Relaxed structures from a DFT study of Fe on Cu's site at the 1/2⟨110⟩ edge dislocation in Cu (Fm-3m)

They can include metastable forms and reference structures, such as a clean host or a free molecule. Learned potentials proposed many of the starting structures, and made any amorphous part.

The defect in the dipole's cell (Cu743Fe, net moment 2.5 μB), relaxed in PBEsol with the first 500 atoms held:
744
Lattice="39.2928 0 0 0.0652 24.6673 2.1821 0 0 8.7284" pbc="T T T"
Cu 5.089 1.185 0.643
Cu 7.713 1.241 0.63
Cu 12.999 1.242 0.629
Cu 15.63 1.194 0.639
Cu 10.354 1.254 0.627
Cu 18.799 7.198 0.646
Cu 26.096 0.787 0.714
Cu 28.706 0.751 0.716
Cu 31.32 0.75 0.717
Cu 33.928 0.782 0.716
Cu 23.487 0.863 0.704
Cu 36.534 0.855 0.705
Cu 20.872 0.974 0.684
Cu 39.145 0.963 0.687
Cu 2.47 1.083 0.664
Cu 18.251 1.096 0.66
Cu 4.413 7.314 0.707
Cu 16.393 7.328 0.745
Cu 6.801 7.376 0.841
Cu 14.007 7.36 0.882
Cu 9.194 7.347 0.952
Cu 11.606 7.337 0.968
Cu 11.69 3.262 1.247
Cu 1.09 3.043 1.344
Cu 19.637 3.057 1.338
Cu 3.714 3.163 1.313
Cu 6.355 3.248 1.277
Cu 14.358 3.248 1.267
Cu 17.007 3.177 1.303
Cu 9.016 3.266 1.251
Cu 35.009 8.998 1.342
Cu 27.433 2.8 1.384
Cu 30.016 2.782 1.385
Cu 32.599 2.797 1.386
Cu 35.184 2.846 1.381
Cu 22.25 2.94 1.364
Cu 24.846 2.852 1.379
Cu 37.776 2.931 1.367
Cu 37.483 9.075 1.36
Cu 0.648 9.191 1.385
Cu 3.089 9.328 1.43
Cu 37.361 15.303 1.44
Cu 5.526 9.432 1.498
Cu 15.269 9.433 1.52
Cu 0.508 15.44 1.487
Cu 2.964 15.559 1.514
Cu 5.437 15.64 1.531
Cu 7.921 15.679 1.546
Cu 12.893 15.679 1.548
Cu 10.399 9.442 1.607
Cu 12.832 9.444 1.587
Cu 7.966 9.455 1.571
Cu 10.407 15.689 1.554
Cu 10.356 5.27 1.825
Cu 13.034 5.269 1.841
Cu 4.961 5.233 1.935
Cu 15.742 5.24 1.909
Cu 7.671 5.276 1.856
Cu 21.044 5.02 2.031
Cu 38.989 5.01 2.039
Cu 2.3 5.124 2.001
Cu 18.425 5.138 1.986
Cu 28.745 4.833 2.072
Cu 31.298 4.831 2.073
Cu 23.625 4.925 2.056
Cu 26.189 4.862 2.068
Cu 33.853 4.858 2.071
Cu 36.414 4.918 2.061
Cu 36.209 11.102 2.103
Cu 38.665 11.208 2.132
Cu 1.818 11.341 2.164
Cu 4.266 11.46 2.203
Cu 6.72 11.522 2.248
Cu 36.041 17.319 2.158
Cu 38.456 17.451 2.243
Cu 32.718 23.4 2.246
Cu 35.344 23.451 2.234
Cu 37.963 23.549 2.213
Cu 1.288 23.669 2.191
Cu 19.561 23.681 2.189
Cu 3.9 23.779 2.171
Cu 16.947 23.789 2.17
Cu 6.506 23.856 2.16
Cu 9.114 23.892 2.158
Cu 11.727 23.894 2.159
Cu 14.338 23.862 2.16
Cu 9.175 11.532 2.286
Cu 11.625 11.528 2.291
Cu 14.078 11.518 2.26
Cu 1.626 17.575 2.27
Cu 4.123 17.67 2.273
Cu 6.636 17.729 2.274
Cu 14.188 17.732 2.275
Cu 9.154 17.755 2.276
Cu 11.671 17.755 2.277
Cu 3.779 1.138 2.835
Cu 6.399 1.22 2.817
Cu 14.316 1.224 2.814
Cu 16.941 1.15 2.831
Cu 9.031 1.251 2.81
Cu 11.678 1.251 2.809
Cu 32.547 6.896 2.782
Cu 35.064 6.934 2.784
Cu 37.572 7.008 2.784
Cu 0.765 7.115 2.794
Cu 3.209 7.248 2.841
Cu 30.013 0.746 2.898
Cu 24.791 0.82 2.893
Cu 27.4 0.765 2.898
Cu 32.625 0.761 2.899
Cu 35.231 0.814 2.894
Cu 22.18 0.915 2.877
Cu 37.838 0.906 2.879
Cu 1.16 1.023 2.858
Cu 19.562 1.036 2.854
Cu 17.591 7.269 2.869
Cu 37.408 13.226 2.871
Cu 0.561 13.357 2.907
Cu 3.01 13.484 2.937
Cu 5.608 7.36 2.953
Cu 15.2 7.36 2.996
Cu 5.47 13.57 2.965
Cu 7.936 13.607 2.993
Cu 10.403 13.612 3.007
Cu 12.869 13.604 2.997
Cu 0.148 19.567 3.039
Cu 2.738 19.674 3.008
Cu 5.306 19.753 2.991
Cu 7.864 19.8 2.985
Cu 10.417 19.815 2.985
Cu 12.971 19.803 2.987
Cu 15.529 19.76 2.993
Cu 12.81 7.347 3.118
Cu 7.995 7.365 3.088
Cu 36.807 19.45 3.092
Cu 10.399 7.336 3.155
Cu 7.683 3.263 3.444
Cu 10.353 3.264 3.428
Cu 13.026 3.259 3.437
Cu 20.946 2.996 3.534
Cu 39.077 2.984 3.539
Cu 2.4 3.104 3.512
Cu 18.324 3.12 3.504
Cu 5.032 3.214 3.477
Cu 15.685 3.222 3.467
Cu 33.767 8.975 3.517
Cu 36.248 9.031 3.533
Cu 26.14 2.821 3.565
Cu 28.725 2.787 3.567
Cu 31.308 2.786 3.568
Cu 33.891 2.817 3.567
Cu 23.549 2.892 3.555
Cu 36.479 2.884 3.558
Cu 38.715 9.129 3.553
Cu 1.87 9.259 3.587
Cu 4.307 9.389 3.643
Cu 36.143 15.245 3.589
Cu 38.58 15.371 3.648
Cu 14.05 9.445 3.74
Cu 16.489 9.4 3.664
Cu 6.747 9.452 3.719
Cu 1.733 15.503 3.684
Cu 4.199 15.605 3.705
Cu 6.678 15.664 3.721
Cu 9.164 15.687 3.733
Cu 11.65 15.686 3.735
Cu 14.135 15.665 3.723
Cu 38.032 21.527 3.731
Cu 1.356 21.648 3.703
Cu 3.956 21.751 3.683
Cu 6.545 21.821 3.673
Cu 14.296 21.827 3.674
Cu 16.885 21.76 3.683
Cu 9.128 21.856 3.671
Cu 11.711 21.858 3.672
Cu 9.183 9.448 3.778
Cu 11.615 9.441 3.786
Cu 35.399 21.422 3.766
Cu 9.018 5.274 4.016
Cu 11.693 5.269 4.009
Cu 17.093 5.196 4.133
Cu 6.315 5.265 4.074
Cu 14.385 5.262 4.051
Cu 24.909 4.889 4.246
Cu 35.132 4.884 4.25
Cu 22.338 4.968 4.228
Cu 37.699 4.961 4.234
Cu 0.993 5.065 4.204
Cu 19.741 5.077 4.194
Cu 3.622 5.183 4.154
Cu 27.468 4.844 4.253
Cu 30.021 4.828 4.255
Cu 32.575 4.841 4.255
Cu 34.978 11.068 4.271
Cu 37.438 11.149 4.3
Cu 0.595 11.273 4.329
Cu 5.203 23.822 4.347
Cu 15.642 23.831 4.346
Cu 7.809 23.879 4.34
Cu 10.42 23.897 4.341
Cu 13.033 23.882 4.341
Cu 3.041 11.406 4.365
Cu 5.492 11.499 4.407
Cu 15.305 11.501 4.418
Cu 37.243 17.382 4.391
Cu 0.389 17.517 4.444
Cu 31.399 23.391 4.43
Cu 34.033 23.419 4.424
Cu 36.653 23.495 4.406
Cu 39.272 23.609 4.384
Cu 2.595 23.727 4.363
Cu 18.253 23.739 4.361
Cu 7.948 11.531 4.452
Cu 10.4 11.53 4.475
Cu 12.851 11.526 4.461
Cu 2.872 17.626 4.455
Cu 5.379 17.704 4.455
Cu 7.895 17.745 4.457
Cu 12.93 17.747 4.459
Cu 10.413 17.758 4.459
Cu 20.872 0.974 5.048
Cu 2.47 1.083 5.029
Cu 18.251 1.096 5.024
Cu 5.089 1.185 5.007
Cu 7.713 1.241 4.994
Cu 12.999 1.242 4.993
Cu 15.63 1.194 5.003
Cu 10.354 1.254 4.991
Cu 31.288 6.888 4.963
Cu 33.806 6.911 4.966
Cu 36.32 6.966 4.966
Cu 38.819 7.058 4.969
Cu 1.993 7.179 4.992
Cu 18.799 7.198 5.011
Cu 36.183 13.174 5.033
Cu 26.096 0.787 5.079
Cu 28.706 0.751 5.08
Cu 31.32 0.75 5.081
Cu 33.928 0.782 5.08
Cu 23.487 0.863 5.068
Cu 36.534 0.855 5.07
Cu 39.145 0.963 5.051
Cu 4.413 7.314 5.071
Cu 16.393 7.328 5.109
Cu 38.631 13.289 5.072
Cu 1.784 13.423 5.105
Cu 4.239 13.533 5.133
Cu 6.801 7.376 5.206
Cu 14.007 7.36 5.246
Cu 6.703 13.594 5.162
Cu 9.17 13.612 5.185
Cu 11.636 13.61 5.187
Cu 14.101 13.593 5.167
Cu 38.132 19.508 5.243
Cu 1.447 19.623 5.204
Cu 4.023 19.717 5.18
Cu 6.586 19.781 5.169
Cu 9.141 19.811 5.166
Cu 11.694 19.812 5.167
Cu 14.249 19.785 5.171
Cu 9.194 7.347 5.316
Cu 11.606 7.337 5.332
Cu 35.464 19.403 5.313
Cu 6.355 3.248 5.641
Cu 14.358 3.248 5.632
Cu 9.016 3.266 5.615
Cu 11.69 3.262 5.612
Cu 27.433 2.8 5.749
Cu 35.184 2.846 5.746
Cu 22.25 2.94 5.728
Cu 24.846 2.852 5.743
Cu 37.776 2.931 5.731
Cu 1.09 3.043 5.708
Cu 19.637 3.057 5.702
Cu 3.714 3.163 5.677
Cu 17.007 3.177 5.668
Cu 35.009 8.998 5.707
Cu 37.483 9.075 5.724
Cu 30.016 2.782 5.75
Cu 32.599 2.797 5.75
Cu 0.648 9.191 5.75
Cu 3.089 9.328 5.794
Cu 37.361 15.303 5.804
Cu 5.526 9.432 5.862
Cu 15.269 9.433 5.884
Cu 7.966 9.455 5.936
Cu 0.508 15.44 5.851
Cu 2.964 15.559 5.878
Cu 5.437 15.64 5.896
Cu 7.921 15.679 5.91
Cu 10.407 15.689 5.918
Cu 12.893 15.679 5.912
Cu 36.717 21.469 5.93
Cu 39.343 21.589 5.898
Cu 2.658 21.703 5.874
Cu 5.251 21.791 5.859
Cu 7.837 21.843 5.854
Cu 13.003 21.847 5.855
Cu 15.589 21.798 5.86
Cu 10.42 21.861 5.854
Cu 10.399 9.442 5.971
Cu 12.832 9.444 5.951
Cu 34.075 21.391 5.966
Cu 7.671 5.276 6.22
Cu 10.356 5.27 6.189
Cu 13.034 5.268 6.205
Cu 18.425 5.138 6.35
Cu 4.961 5.233 6.299
Cu 15.742 5.24 6.273
Cu 28.745 4.833 6.436
Cu 31.298 4.831 6.437
Cu 23.625 4.925 6.421
Cu 26.189 4.862 6.432
Cu 33.853 4.858 6.435
Cu 36.414 4.918 6.425
Cu 21.044 5.02 6.395
Cu 38.989 5.01 6.403
Cu 2.3 5.124 6.365
Cu 36.209 11.102 6.468
Cu 38.665 11.208 6.496
Cu 1.818 11.341 6.528
Cu 36.041 17.319 6.522
Cu 3.9 23.779 6.536
Cu 16.947 23.789 6.534
Cu 6.506 23.856 6.524
Cu 9.114 23.892 6.523
Cu 11.727 23.894 6.523
Cu 14.338 23.862 6.525
Cu 4.266 11.46 6.567
Cu 6.72 11.522 6.612
Cu 9.175 11.532 6.65
Cu 14.078 11.518 6.624
Cu 38.456 17.451 6.607
Cu 1.626 17.575 6.634
Cu 4.123 17.67 6.637
Cu 6.636 17.729 6.638
Cu 14.188 17.732 6.639
Cu 9.154 17.755 6.641
Cu 11.671 17.755 6.642
Cu 32.718 23.4 6.61
Cu 35.344 23.451 6.598
Cu 37.963 23.549 6.577
Cu 1.288 23.669 6.555
Cu 19.561 23.681 6.553
Cu 11.625 11.528 6.655
Cu 32.547 6.896 7.146
Cu 35.064 6.934 7.148
Cu 37.572 7.008 7.148
Cu 22.18 0.915 7.241
Cu 37.838 0.906 7.243
Cu 1.16 1.023 7.222
Cu 19.562 1.036 7.218
Cu 3.779 1.138 7.199
Cu 6.399 1.22 7.181
Cu 14.316 1.224 7.178
Cu 16.941 1.15 7.195
Cu 9.031 1.251 7.173
Cu 11.678 1.251 7.173
Cu 0.765 7.115 7.157
Cu 3.209 7.248 7.204
Cu 17.591 7.269 7.233
Cu 37.408 13.226 7.235
Cu 30.013 0.746 7.262
Cu 24.791 0.82 7.256
Cu 27.4 0.765 7.262
Cu 32.625 0.761 7.263
Cu 35.231 0.814 7.258
Cu 5.608 7.36 7.316
Cu 0.561 13.357 7.271
Cu 3.01 13.484 7.302
Cu 5.47 13.57 7.33
Cu 7.864 19.8 7.349
Cu 10.417 19.815 7.349
Cu 15.2 7.36 7.36
Cu 7.936 13.607 7.357
Cu 10.403 13.612 7.371
Cu 12.869 13.604 7.362
Cu 0.148 19.567 7.403
Cu 2.738 19.674 7.372
Cu 5.306 19.753 7.355
Cu 12.971 19.803 7.351
Cu 15.529 19.76 7.357
Cu 10.399 7.336 7.519
Cu 12.809 7.347 7.482
Cu 7.995 7.365 7.452
Cu 36.807 19.45 7.456
Cu 5.032 3.214 7.841
Cu 15.685 3.222 7.83
Cu 7.683 3.263 7.808
Cu 10.353 3.264 7.792
Cu 13.026 3.259 7.801
Cu 26.14 2.821 7.929
Cu 28.725 2.787 7.931
Cu 31.308 2.786 7.932
Cu 33.891 2.817 7.931
Cu 23.549 2.892 7.919
Cu 36.479 2.884 7.921
Cu 20.946 2.996 7.898
Cu 39.077 2.984 7.902
Cu 2.4 3.104 7.875
Cu 18.324 3.12 7.868
Cu 33.767 8.975 7.881
Cu 36.248 9.031 7.896
Cu 38.715 9.129 7.917
Cu 1.87 9.259 7.951
Cu 4.307 9.389 8.007
Cu 16.489 9.4 8.028
Cu 36.143 15.245 7.954
Cu 38.58 15.371 8.013
Cu 1.733 15.503 8.049
Cu 3.956 21.751 8.048
Cu 6.545 21.821 8.037
Cu 14.296 21.827 8.038
Cu 16.885 21.76 8.048
Cu 9.128 21.856 8.036
Cu 11.711 21.858 8.036
Cu 9.183 9.448 8.142
Cu 14.05 9.445 8.104
Cu 6.747 9.452 8.083
Cu 4.199 15.605 8.07
Cu 6.678 15.664 8.086
Cu 9.164 15.687 8.098
Cu 11.65 15.686 8.099
Cu 14.135 15.665 8.088
Cu 35.399 21.422 8.13
Cu 38.032 21.527 8.095
Cu 1.356 21.648 8.067
Cu 11.615 9.441 8.15
Cu 6.315 5.265 8.438
Cu 9.018 5.274 8.38
Cu 11.693 5.269 8.373
Cu 14.385 5.262 8.414
Cu 3.622 5.183 8.518
Cu 17.093 5.196 8.497
Cu 27.468 4.844 8.616
Cu 30.021 4.828 8.618
Cu 32.575 4.841 8.619
Cu 24.909 4.889 8.609
Cu 35.132 4.884 8.613
Cu 22.338 4.968 8.592
Cu 37.699 4.961 8.597
Cu 0.993 5.065 8.568
Cu 19.741 5.077 8.558
Cu 34.978 11.068 8.635
Cu 37.438 11.149 8.663
Cu 0.595 11.273 8.693
Cu 3.041 11.406 8.729
Cu 39.272 23.609 8.749
Cu 2.595 23.727 8.727
Cu 18.253 23.739 8.725
Cu 5.203 23.822 8.711
Cu 15.642 23.831 8.711
Cu 7.809 23.879 8.705
Cu 10.42 23.897 8.706
Cu 13.033 23.882 8.706
Cu 5.492 11.499 8.771
Cu 7.948 11.531 8.816
Cu 10.4 11.53 8.839
Cu 12.851 11.526 8.825
Cu 15.305 11.501 8.782
Cu 37.243 17.382 8.756
Cu 0.389 17.517 8.809
Cu 2.872 17.626 8.82
Cu 5.379 17.704 8.82
Cu 7.895 17.745 8.822
Cu 12.93 17.747 8.823
Cu 10.413 17.758 8.824
Cu 31.399 23.391 8.795
Cu 34.033 23.419 8.789
Cu 36.653 23.495 8.771
Cu 31.288 6.888 9.327
Cu 33.806 6.911 9.329
Cu 36.32 6.966 9.33
Cu 38.819 7.058 9.332
Cu 1.993 7.179 9.356
Cu 36.183 13.174 9.398
Cu 38.631 13.289 9.437
Cu 1.784 13.423 9.47
Cu 4.239 13.533 9.498
Cu 6.703 13.594 9.527
Cu 9.17 13.612 9.549
Cu 14.101 13.593 9.532
Cu 4.023 19.717 9.545
Cu 6.586 19.781 9.534
Cu 9.141 19.811 9.531
Cu 11.694 19.812 9.532
Cu 14.249 19.785 9.536
Cu 11.636 13.61 9.552
Cu 38.132 19.508 9.608
Cu 1.447 19.623 9.568
Cu 35.464 19.403 9.677
Cu 2.658 21.703 10.239
Cu 5.251 21.791 10.224
Cu 7.837 21.843 10.218
Cu 13.003 21.847 10.22
Cu 15.589 21.798 10.224
Cu 10.42 21.861 10.219
Cu 34.075 21.391 10.331
Cu 36.717 21.469 10.295
Cu 39.343 21.589 10.263
Cu 25.07 9.005 1.345
Cu 27.552 8.967 1.329
Cu 30.038 8.954 1.322
Cu 32.524 8.962 1.328
Cu 22.6 9.086 1.366
Cu 20.146 9.207 1.397
Cu 17.708 9.345 1.448
Fe 25.181 15.22 1.362
Cu 34.925 15.206 1.37
Cu 22.739 15.31 1.433
Cu 20.296 15.45 1.482
Cu 15.373 15.644 1.532
Cu 17.844 15.568 1.512
Cu 28.847 17.306 1.913
Cu 31.258 17.299 1.918
Cu 26.45 17.281 2.009
Cu 33.654 17.269 2.021
Cu 28.811 11.034 2.053
Cu 31.278 11.031 2.054
Cu 33.745 11.046 2.075
Cu 23.883 11.112 2.107
Cu 26.346 11.054 2.076
Cu 21.429 11.22 2.136
Cu 24.061 17.326 2.144
Cu 18.982 11.357 2.171
Cu 16.533 11.468 2.212
Cu 21.652 17.459 2.235
Cu 27.431 23.404 2.247
Cu 30.077 23.391 2.249
Cu 24.803 23.457 2.235
Cu 22.182 23.558 2.213
Cu 19.194 17.585 2.266
Cu 16.7 17.678 2.273
Cu 24.998 6.94 2.784
Cu 27.512 6.899 2.781
Cu 30.03 6.885 2.78
Cu 22.495 7.017 2.787
Cu 20.019 7.13 2.805
Cu 27.598 13.119 2.783
Cu 30.049 13.114 2.764
Cu 32.501 13.112 2.784
Cu 34.956 13.139 2.828
Cu 25.143 13.151 2.824
Cu 22.69 13.236 2.871
Cu 20.244 13.369 2.907
Cu 17.794 13.494 2.938
Cu 15.334 13.572 2.97
Cu 20.692 19.578 3.042
Cu 18.099 19.684 3.01
Cu 23.332 19.462 3.102
Cu 26.039 19.387 3.184
Cu 28.731 19.374 3.229
Cu 31.408 19.37 3.226
Cu 34.108 19.376 3.173
Cu 23.833 9.04 3.537
Cu 26.31 8.982 3.518
Cu 28.795 8.958 3.505
Cu 31.281 8.956 3.506
Cu 26.401 15.202 3.508
Cu 28.837 15.203 3.454
Cu 31.267 15.197 3.46
Cu 33.703 15.19 3.513
Cu 21.371 9.141 3.562
Cu 18.926 9.278 3.602
Cu 23.962 15.254 3.581
Cu 21.522 15.38 3.64
Cu 19.078 15.514 3.682
Cu 16.614 15.612 3.704
Cu 22.106 21.539 3.734
Cu 19.488 21.659 3.703
Cu 24.745 21.429 3.771
Cu 27.402 21.388 3.802
Cu 30.073 21.38 3.812
Cu 32.746 21.379 3.798
Cu 27.645 17.294 4.133
Cu 30.054 17.308 4.085
Cu 32.46 17.283 4.141
Cu 27.578 11.041 4.244
Cu 30.044 11.032 4.232
Cu 32.511 11.035 4.244
Cu 25.113 11.076 4.274
Cu 22.655 11.16 4.303
Cu 20.205 11.288 4.335
Cu 25.255 17.29 4.259
Cu 34.847 17.278 4.274
Cu 17.758 11.419 4.372
Cu 22.862 17.389 4.381
Cu 20.427 17.526 4.438
Cu 26.115 23.426 4.424
Cu 28.752 23.395 4.431
Cu 23.492 23.504 4.407
Cu 20.87 23.621 4.384
Cu 17.949 17.636 4.453
Cu 15.445 17.709 4.456
Cu 26.254 6.916 4.964
Cu 28.771 6.889 4.962
Cu 23.744 6.974 4.967
Cu 21.253 7.069 4.975
Cu 26.37 13.129 4.984
Cu 28.824 13.116 4.951
Cu 31.274 13.112 4.952
Cu 33.728 13.119 4.987
Cu 23.916 13.184 5.031
Cu 21.467 13.3 5.072
Cu 19.02 13.436 5.105
Cu 16.565 13.54 5.136
Cu 22.005 19.518 5.249
Cu 19.391 19.635 5.206
Cu 16.812 19.727 5.182
Cu 24.681 19.41 5.324
Cu 27.39 19.375 5.396
Cu 30.071 19.374 5.415
Cu 32.753 19.368 5.389
Cu 30.051 15.203 5.633
Cu 25.071 9.004 5.71
Cu 27.552 8.967 5.693
Cu 30.038 8.955 5.686
Cu 32.525 8.962 5.692
Cu 22.6 9.086 5.73
Cu 25.18 15.216 5.727
Cu 27.622 15.199 5.66
Cu 32.484 15.19 5.663
Cu 34.923 15.206 5.734
Cu 20.147 9.208 5.761
Cu 17.708 9.345 5.812
Cu 22.739 15.311 5.796
Cu 20.303 15.45 5.846
Cu 15.376 15.644 5.897
Cu 17.847 15.568 5.875
Cu 23.423 21.478 5.933
Cu 20.795 21.598 5.899
Cu 18.184 21.714 5.874
Cu 26.07 21.402 5.969
Cu 28.736 21.381 5.991
Cu 31.411 21.378 5.99
Cu 28.846 17.305 6.277
Cu 31.259 17.3 6.283
Cu 28.811 11.034 6.418
Cu 31.278 11.031 6.417
Cu 33.745 11.046 6.439
Cu 26.346 11.055 6.439
Cu 26.448 17.282 6.372
Cu 33.654 17.269 6.385
Cu 23.883 11.112 6.47
Cu 21.428 11.22 6.502
Cu 18.982 11.356 6.535
Cu 24.062 17.325 6.509
Cu 16.533 11.468 6.577
Cu 21.652 17.459 6.599
Cu 19.194 17.586 6.631
Cu 16.699 17.677 6.637
Cu 27.431 23.405 6.611
Cu 30.076 23.39 6.613
Cu 24.803 23.457 6.6
Cu 22.181 23.559 6.577
Cu 24.998 6.939 7.148
Cu 27.512 6.899 7.145
Cu 30.03 6.885 7.144
Cu 27.598 13.119 7.145
Cu 30.049 13.114 7.129
Cu 32.501 13.112 7.149
Cu 22.495 7.017 7.151
Cu 20.019 7.129 7.168
Cu 25.143 13.147 7.189
Cu 34.956 13.139 7.193
Cu 22.69 13.235 7.234
Cu 20.243 13.369 7.271
Cu 17.793 13.494 7.303
Cu 15.334 13.572 7.334
Cu 20.693 19.577 7.407
Cu 18.099 19.684 7.374
Cu 26.037 19.386 7.545
Cu 34.108 19.375 7.537
Cu 23.334 19.459 7.464
Cu 28.733 19.374 7.593
Cu 31.409 19.371 7.591
Cu 28.837 15.202 7.823
Cu 31.267 15.197 7.821
Cu 23.833 9.04 7.901
Cu 26.31 8.982 7.882
Cu 28.796 8.956 7.869
Cu 31.281 8.956 7.87
Cu 21.369 9.139 7.925
Cu 26.4 15.199 7.873
Cu 33.703 15.19 7.878
Cu 23.959 15.251 7.946
Cu 18.926 9.278 7.966
Cu 21.522 15.379 8.008
Cu 19.077 15.514 8.043
Cu 16.614 15.611 8.069
Cu 24.745 21.428 8.134
Cu 22.107 21.537 8.097
Cu 19.488 21.659 8.067
Cu 27.401 21.386 8.165
Cu 30.074 21.38 8.176
Cu 32.746 21.379 8.163
Cu 30.053 17.308 8.448
Cu 27.645 17.296 8.495
Cu 32.46 17.282 8.506
Cu 27.58 11.038 8.608
Cu 30.044 11.031 8.597
Cu 32.511 11.036 8.609
Cu 25.114 11.076 8.637
Cu 25.256 17.286 8.625
Cu 34.847 17.278 8.638
Cu 22.653 11.157 8.667
Cu 20.205 11.288 8.7
Cu 17.759 11.419 8.737
Cu 22.862 17.388 8.744
Cu 20.87 23.62 8.747
Cu 20.429 17.526 8.803
Cu 17.949 17.636 8.817
Cu 15.445 17.709 8.82
Cu 26.115 23.425 8.789
Cu 28.752 23.394 8.795
Cu 23.492 23.503 8.771
Cu 26.254 6.916 9.329
Cu 28.77 6.889 9.327
Cu 23.744 6.974 9.331
Cu 21.253 7.069 9.339
Cu 26.37 13.129 9.348
Cu 28.823 13.115 9.315
Cu 31.274 13.112 9.316
Cu 33.728 13.119 9.351
Cu 23.916 13.185 9.394
Cu 21.467 13.299 9.435
Cu 19.021 13.436 9.47
Cu 16.565 13.54 9.5
Cu 16.812 19.727 9.546
Cu 22.005 19.518 9.614
Cu 19.391 19.635 9.569
Cu 24.681 19.411 9.687
Cu 27.393 19.378 9.76
Cu 30.069 19.374 9.779
Cu 32.753 19.367 9.754
Cu 27.621 15.199 10.022
Cu 30.058 15.202 9.997
Cu 32.487 15.19 10.027
Cu 18.184 21.714 10.238
Cu 26.07 21.399 10.334
Cu 23.425 21.476 10.298
Cu 20.794 21.599 10.263
Cu 28.738 21.384 10.356
Cu 31.41 21.378 10.354
